Relaxed crystal structures

Ag4AlIr3(SO4)8 (C2/m), relaxed in HSE06:
{"group": "C2/m", "cell": {"a": 15.157, "b": 10.237, "c": 11.016, "beta": 132.79}, "sites": [["Ag", "4g", 0, 0.2511, 0], ["Ag", "4i", 0.2499, 0, 0.4991], ["Al", "2c", 0, 0, 0.5], ["Ir", "2d", 0, 0.5, 0.5], ["Ir", "4e", 0.25, 0.25, 0], ["S", "4i", 0.2205, 0, 0.1481], ["S", "4i", 0.2757, 0, 0.843], ["S", "8j", 0.0274, 0.2458, 0.3541], ["O", "4i", 0.144, 0, 0.7267], ["O", "4i", 0.178, 0, 0.2314], ["O", "4i", 0.324, 0, 0.767], ["O", "4i", 0.3516, 0, 0.254], ["O", "8j", 0.069, 0.1291, 0.4618], ["O", "8j", 0.0716, 0.2397, 0.2731], ["O", "8j", 0.0794, 0.3647, 0.463], ["O", "8j", 0.104, 0.2524, 0.7552], ["O", "8j", 0.17, 0.1176, 0.0376], ["O", "8j", 0.176, 0.3821, 0.0477]]}

YAg4Ir3(SO4)8 (C2/m), relaxed in HSE06:
{"group": "C2/m", "cell": {"a": 15.321, "b": 10.459, "c": 11.126, "beta": 132.51}, "sites": [["Ag", "4g", 0, 0.2478, 0], ["Ag", "4i", 0.2653, 0, 0.5221], ["Y", "2c", 0, 0, 0.5], ["Ir", "2d", 0, 0.5, 0.5], ["Ir", "4e", 0.25, 0.25, 0], ["S", "4i", 0.2257, 0, 0.1527], ["S", "4i", 0.2925, 0, 0.8726], ["S", "8j", 0.0294, 0.2577, 0.3445], ["O", "4i", 0.1633, 0, 0.7571], ["O", "4i", 0.1853, 0, 0.2374], ["O", "4i", 0.3404, 0, 0.7973], ["O", "4i", 0.3553, 0, 0.2572], ["O", "8j", 0.0681, 0.2641, 0.2578], ["O", "8j", 0.0742, 0.3742, 0.4506], ["O", "8j", 0.0831, 0.1455, 0.4551], ["O", "8j", 0.1002, 0.2473, 0.7573], ["O", "8j", 0.1636, 0.3833, 0.0224], ["O", "8j", 0.1766, 0.1158, 0.0444]]}

Ag3AuIr4(SO4)8 (C2/m), relaxed in HSE06:
{"group": "C2/m", "cell": {"a": 15.701, "b": 10.329, "c": 10.822, "beta": 131.52}, "sites": [["Ag", "2a", 0, 0, 0], ["Ag", "4f", 0.25, 0.25, 0.5], ["Au", "2b", 0, 0.5, 0], ["Ir", "4h", 0, 0.2499, 0.5], ["Ir", "4i", 0.2462, 0, 0.0075], ["S", "4i", 0.0228, 0, 0.3415], ["S", "4i", 0.4845, 0, 0.6641], ["S", "8j", 0.2316, 0.2557, 0.1596], ["O", "4i", 0.0664, 0, 0.2591], ["O", "4i", 0.1015, 0, 0.7655], ["O", "4i", 0.3933, 0, 0.2463], ["O", "4i", 0.4535, 0, 0.7638], ["O", "8j", 0.068, 0.3833, 0.4449], ["O", "8j", 0.0694, 0.1169, 0.4502], ["O", "8j", 0.1445, 0.2482, 0.7411], ["O", "8j", 0.1806, 0.1312, 0.0656], ["O", "8j", 0.1841, 0.3611, 0.0357], ["O", "8j", 0.1955, 0.2742, 0.2506]]}

AgCuSO4 (Fdd2), no spin, relaxed in HSE06:
{"group": "Fdd2", "cell": {"a": 4.903, "b": 11.331, "c": 14.422}, "sites": [["S", "8a", 0, 0, 0], ["Cu", "8a", 0, 0, 0.3121], ["Ag", "8a", 0, 0, 0.6895], ["O", "16b", 0.1365, 0.913, 0.0612], ["O", "16b", 0.2033, 0.0592, 0.9411]]}

Ag4Ir3BS8O32 (C2/m), relaxed in HSE06:
{"group": "C2/m", "cell": {"a": 15.067, "b": 10.046, "c": 10.95, "beta": 132.87}, "sites": [["Ag", "4g", 0, 0.2527, 0], ["Ag", "4i", 0.2477, 0, 0.4935], ["Ir", "2c", 0, 0, 0.5], ["Ir", "4e", 0.25, 0.25, 0], ["B", "2d", 0, 0.5, 0.5], ["S", "4i", 0.0727, 0, 0.8555], ["S", "4i", 0.435, 0, 0.1621], ["S", "8j", 0.1632, 0.265, 0.6354], ["O", "4i", 0.0524, 0, 0.2269], ["O", "4i", 0.0991, 0, 0.7488], ["O", "4i", 0.4156, 0, 0.2761], ["O", "4i", 0.4409, 0, 0.7626], ["O", "8j", 0.0923, 0.3847, 0.5279], ["O", "8j", 0.1087, 0.1437, 0.5255], ["O", "8j", 0.1254, 0.3805, 0.9508], ["O", "8j", 0.1323, 0.1195, 0.9672], ["O", "8j", 0.1469, 0.25, 0.7522], ["O", "8j", 0.2144, 0.2213, 0.292]]}

Ag4GaIr3(SO4)8 (C2/m), relaxed in HSE06:
{"group": "C2/m", "cell": {"a": 15.19, "b": 10.282, "c": 11.027, "beta": 132.79}, "sites": [["Ag", "4g", 0, 0.2508, 0], ["Ag", "4i", 0.2509, 0, 0.5013], ["Ga", "2c", 0, 0, 0.5], ["Ir", "2d", 0, 0.5, 0.5], ["Ir", "4e", 0.25, 0.25, 0], ["S", "4i", 0.2214, 0, 0.1487], ["S", "4i", 0.2782, 0, 0.8485], ["S", "8j", 0.0278, 0.2481, 0.3526], ["O", "4i", 0.1469, 0, 0.7356], ["O", "4i", 0.1796, 0, 0.2327], ["O", "4i", 0.3245, 0, 0.7702], ["O", "4i", 0.3523, 0, 0.2542], ["O", "8j", 0.0706, 0.2441, 0.27], ["O", "8j", 0.0735, 0.1323, 0.4627], ["O", "8j", 0.0785, 0.3668, 0.4606], ["O", "8j", 0.1034, 0.251, 0.7548], ["O", "8j", 0.1711, 0.1173, 0.0386], ["O", "8j", 0.1732, 0.3824, 0.0424]]}

LiAg3Ir4(SO4)8 (C2/m), relaxed in HSE06:
{"group": "C2/m", "cell": {"a": 14.969, "b": 10.306, "c": 10.824, "beta": 131.74}, "sites": [["Li", "2a", 0, 0, 0], ["Ag", "2b", 0, 0.5, 0], ["Ag", "4f", 0.25, 0.25, 0.5], ["Ir", "4h", 0, 0.2475, 0.5], ["Ir", "4i", 0.2479, 0, 0.0085], ["S", "4i", 0.0251, 0, 0.3383], ["S", "4i", 0.475, 0, 0.65], ["S", "8j", 0.2205, 0.255, 0.1496], ["O", "4i", 0.0617, 0, 0.2446], ["O", "4i", 0.1054, 0, 0.7623], ["O", "4i", 0.3953, 0, 0.2538], ["O", "4i", 0.4374, 0, 0.7419], ["O", "8j", 0.076, 0.1167, 0.4492], ["O", "8j", 0.0775, 0.3826, 0.46], ["O", "8j", 0.1487, 0.2476, 0.7449], ["O", "8j", 0.1697, 0.1302, 0.0536], ["O", "8j", 0.1723, 0.3625, 0.0268], ["O", "8j", 0.1772, 0.2712, 0.2336]]}

Ag3CuIr4(SO4)8 (C2/m), relaxed in HSE06:
{"group": "C2/m", "cell": {"a": 15.267, "b": 10.317, "c": 10.764, "beta": 131.37}, "sites": [["Ag", "2a", 0, 0, 0], ["Ag", "4f", 0.25, 0.25, 0.5], ["Cu", "2b", 0, 0.5, 0], ["Ir", "4h", 0, 0.2529, 0.5], ["Ir", "4i", 0.2507, 0, 0.9906], ["S", "4i", 0.0219, 0, 0.3466], ["S", "4i", 0.4793, 0, 0.6677], ["S", "8j", 0.2252, 0.2448, 0.1545], ["O", "4i", 0.0579, 0, 0.2528], ["O", "4i", 0.1043, 0, 0.7475], ["O", "4i", 0.3939, 0, 0.2346], ["O", "4i", 0.4446, 0, 0.7643], ["O", "8j", 0.0713, 0.3834, 0.4427], ["O", "8j", 0.0736, 0.1174, 0.456], ["O", "8j", 0.1474, 0.2536, 0.743], ["O", "8j", 0.176, 0.137, 0.0319], ["O", "8j", 0.1759, 0.3689, 0.0587], ["O", "8j", 0.1847, 0.2294, 0.2421]]}

LuAg4Ir3(SO4)8 (C2/m), relaxed in HSE06:
{"group": "C2/m", "cell": {"a": 15.297, "b": 10.448, "c": 11.098, "beta": 132.44}, "sites": [["Ag", "4g", 0, 0.2485, 0], ["Ag", "4i", 0.2636, 0, 0.5193], ["Lu", "2c", 0, 0, 0.5], ["Ir", "2d", 0, 0.5, 0.5], ["Ir", "4e", 0.25, 0.25, 0], ["S", "4i", 0.2255, 0, 0.1526], ["S", "4i", 0.2906, 0, 0.8692], ["S", "8j", 0.0287, 0.2567, 0.3451], ["O", "4i", 0.1612, 0, 0.754], ["O", "4i", 0.185, 0, 0.2377], ["O", "4i", 0.3383, 0, 0.7934], ["O", "4i", 0.3551, 0, 0.2569], ["O", "8j", 0.0681, 0.2612, 0.2588], ["O", "8j", 0.0744, 0.3734, 0.4513], ["O", "8j", 0.081, 0.1442, 0.4556], ["O", "8j", 0.1009, 0.2483, 0.7573], ["O", "8j", 0.165, 0.3833, 0.0253], ["O", "8j", 0.1762, 0.1159, 0.044]]}
